Relaxed structures: R-3m AgInO2(01-12) on P21/c TaON(11-1)

2 cells of AgInO2(01-12) on 1 of TaON(11-1), with [2-1-10] along [101]; the film is strained by +0.3% and −4.0% in the plane and +2.8% along its normal. The learned potential PET-MAD placed the film on the substrate, for up to three pairs of terminations. DFT then relaxed up to 6 Å on each side of the interface, with the rest of the substrate held and the rest of the film rigid, and the same atoms of each slab alone.

The interface (18 Ag, 18 In, 24 N, 60 O and 24 Ta atoms), relaxed in r2SCAN+rVV10:
144
Lattice="6.5438 0 0 3.1038 6.3443 0 0 0 56" pbc="T T F"
O 4.089 2.143 6.82
N 1.186 1.317 7.118
N 5.754 4.385 7.162
O 5.665 0.135 7.577
Ta 5.869 2.36 7.587
Ta 4.271 5.789 7.83
O 2.901 4.214 7.869
Ta 7.475 5.063 8.134
Ta 2.66 2.187 8.165
N 3.007 0.143 8.6
N 7.354 3.153 8.837
O 4.774 2.341 9.185
O 3.967 6.031 9.761
N 7.826 5.365 10.15
N 2.562 2.02 10.335
Ta 5.969 6.264 10.64
Ta 7.719 3.397 10.881
O 5.7 4.272 10.851
Ta 4.399 2.723 11.108
O 6.407 1.862 11.193
Ta 9.214 6.247 11.38
N 3.019 4.136 11.636
N 4.255 0.787 11.864
O 1.554 0.071 12.195
O 7.421 3.72 12.867
N 4.733 3.007 13.202
N 9.066 6.002 13.432
Ta 2.867 3.895 13.689
O 2.597 1.918 13.92
Ta 4.587 1.079 13.963
Ta 1.284 0.357 14.165
O 6.378 5.863 14.207
Ta 6.108 3.886 14.438
N 6.453 1.779 14.695
N 4.242 4.774 14.926
O 8.098 4.061 15.26
O 4.317 1.366 15.932
N 1.629 0.652 16.267
N 5.963 3.648 16.497
Ta 6.307 1.541 16.754
Ta 4.587 5.069 17.027
O 9.141 5.908 16.985
Ta 7.828 4.348 17.23
O 3.274 3.509 17.272
Ta 3.004 1.532 17.503
N 6.453 5.769 17.76
N 7.683 2.42 17.991
O 4.994 1.707 18.325
O 4.317 5.356 18.997
N 8.184 4.652 19.324
N 2.865 1.29 19.561
Ta 6.305 5.522 19.834
Ta 1.495 2.718 20.037
O 6.02 3.563 20.04
O 6.706 1.155 20.311
Ta 4.712 1.982 20.308
Ta 3.018 5.529 20.591
N 3.341 3.415 20.862
N 4.584 0.032 21.084
O 4.984 5.76 21.433
O 7.711 3.022 21.967
N 5.056 2.209 22.354
N 2.889 5.312 22.688
Ta 3.19 3.197 22.955
Ta 4.94 0.344 23.214
O 2.995 1.194 23.439
O 6.666 5.167 23.364
Ta 6.497 3.136 23.469
Ta 4.721 5.919 23.467
N 6.708 1.185 24.004
N 4.653 3.975 24.081
O 1.79 3.314 24.354
O 4.814 0.035 25.318
O 4.889 6.171 25.567
In 6.595 1.028 26.184
In 3.267 1.159 26.228
Ag 8.015 4.417 26.418
Ag 4.956 4.293 26.563
O 4.95 2.241 26.979
O 1.64 2.294 27.008
O 6.561 0.293 28.242
O 3.305 0.318 28.276
In 1.657 1.523 29.015
In 4.936 1.522 29.018
Ag 3.189 4.695 28.963
Ag 6.519 4.715 29.003
O 3.298 2.766 29.708
O 6.567 2.759 29.709
O 1.661 0.903 31.122
O 4.933 0.903 31.122
In 3.293 2.14 31.775
In 6.565 2.14 31.775
Ag 4.848 5.312 31.769
Ag 8.12 5.312 31.769
O 1.653 3.379 32.428
O 4.925 3.379 32.428
O 3.276 1.689 33.914
O 6.548 1.689 33.914
In 1.636 2.926 34.567
In 4.908 2.926 34.567
Ag 3.191 6.098 34.56
Ag 6.463 6.098 34.56
O 3.268 4.165 35.22
O 6.54 4.165 35.22
O 1.619 2.475 36.705
O 4.891 2.475 36.705
Ag 1.702 0.539 37.352
Ag 4.974 0.539 37.352
In 3.251 3.712 37.359
In 6.523 3.712 37.359
O 4.883 4.951 38.011
O 8.155 4.951 38.011
O 3.235 3.26 39.497
O 6.507 3.26 39.497
Ag 3.318 1.325 40.144
Ag 6.589 1.325 40.144
In 4.866 4.497 40.15
In 8.138 4.497 40.15
O 3.226 5.736 40.803
O 6.498 5.736 40.803
O 4.85 4.046 42.289
O 8.122 4.046 42.289
Ag 1.661 2.11 42.935
Ag 4.933 2.11 42.935
In 3.209 5.283 42.942
In 6.481 5.283 42.942
O 1.738 0.178 43.595
O 5.009 0.178 43.595
O 3.205 4.671 45.014
O 6.477 4.671 45.014
Ag 3.295 2.717 45.638
Ag 6.567 2.717 45.638
In 4.841 5.879 45.721
In 8.113 5.879 45.721
O 3.374 0.784 46.339
O 6.646 0.784 46.339
O 4.841 5.33 47.861
O 8.113 5.33 47.861
In 3.366 0.347 48.45
In 6.638 0.347 48.45
Ag 1.66 3.317 48.394
Ag 4.932 3.317 48.394
O 1.728 1.399 49.19
O 5 1.399 49.19

The strained slab of R-3m AgInO2(01-12) alone (18 Ag, 18 In and 36 O atoms), relaxed in r2SCAN+rVV10:
72
Lattice="6.5438 0 0 3.1038 6.3443 0 0 0 38.4" pbc="T T F"
O 4.784 5.988 7.383
O 8.055 5.988 7.383
In 3.314 0.704 8.109
In 6.586 0.704 8.109
Ag 4.854 4.08 8.197
Ag 8.126 4.08 8.197
O 1.671 2.062 8.702
O 4.943 2.062 8.702
O 3.307 0.253 10.21
O 6.579 0.253 10.21
In 1.671 1.501 10.843
In 4.943 1.501 10.843
Ag 3.223 4.667 10.905
Ag 6.495 4.667 10.905
O 3.308 2.715 11.535
O 6.579 2.715 11.535
O 1.67 0.871 12.964
O 4.942 0.871 12.964
In 3.302 2.108 13.617
In 6.574 2.108 13.617
Ag 4.857 5.28 13.61
Ag 8.129 5.28 13.61
O 1.662 3.347 14.27
O 4.934 3.347 14.27
O 3.285 1.657 15.755
O 6.557 1.657 15.755
In 1.645 2.894 16.409
In 4.917 2.894 16.409
Ag 3.2 6.065 16.402
Ag 6.472 6.065 16.402
O 3.277 4.133 17.061
O 6.549 4.133 17.061
O 1.629 2.442 18.547
O 4.901 2.442 18.547
Ag 1.712 0.507 19.194
Ag 4.983 0.507 19.194
In 3.26 3.68 19.2
In 6.532 3.68 19.2
O 4.892 4.918 19.853
O 8.164 4.918 19.853
O 3.244 3.228 21.339
O 6.516 3.228 21.339
Ag 3.327 1.292 21.985
Ag 6.599 1.292 21.985
In 4.875 4.465 21.992
In 8.147 4.465 21.992
O 3.235 5.704 22.645
O 6.507 5.704 22.645
O 4.859 4.014 24.13
O 8.131 4.014 24.13
Ag 1.67 2.078 24.777
Ag 4.942 2.078 24.777
In 3.219 5.251 24.784
In 6.49 5.251 24.784
O 1.747 0.145 25.436
O 5.019 0.145 25.436
O 3.214 4.639 26.856
O 6.486 4.639 26.856
Ag 3.304 2.685 27.48
Ag 6.576 2.685 27.48
In 4.85 5.846 27.562
In 8.122 5.846 27.562
O 3.383 0.752 28.18
O 6.655 0.752 28.18
O 4.85 5.298 29.702
O 8.122 5.298 29.702
Ag 1.669 3.285 30.236
Ag 4.941 3.285 30.236
In 3.375 0.315 30.291
In 6.647 0.315 30.291
O 1.738 1.367 31.032
O 5.009 1.367 31.032
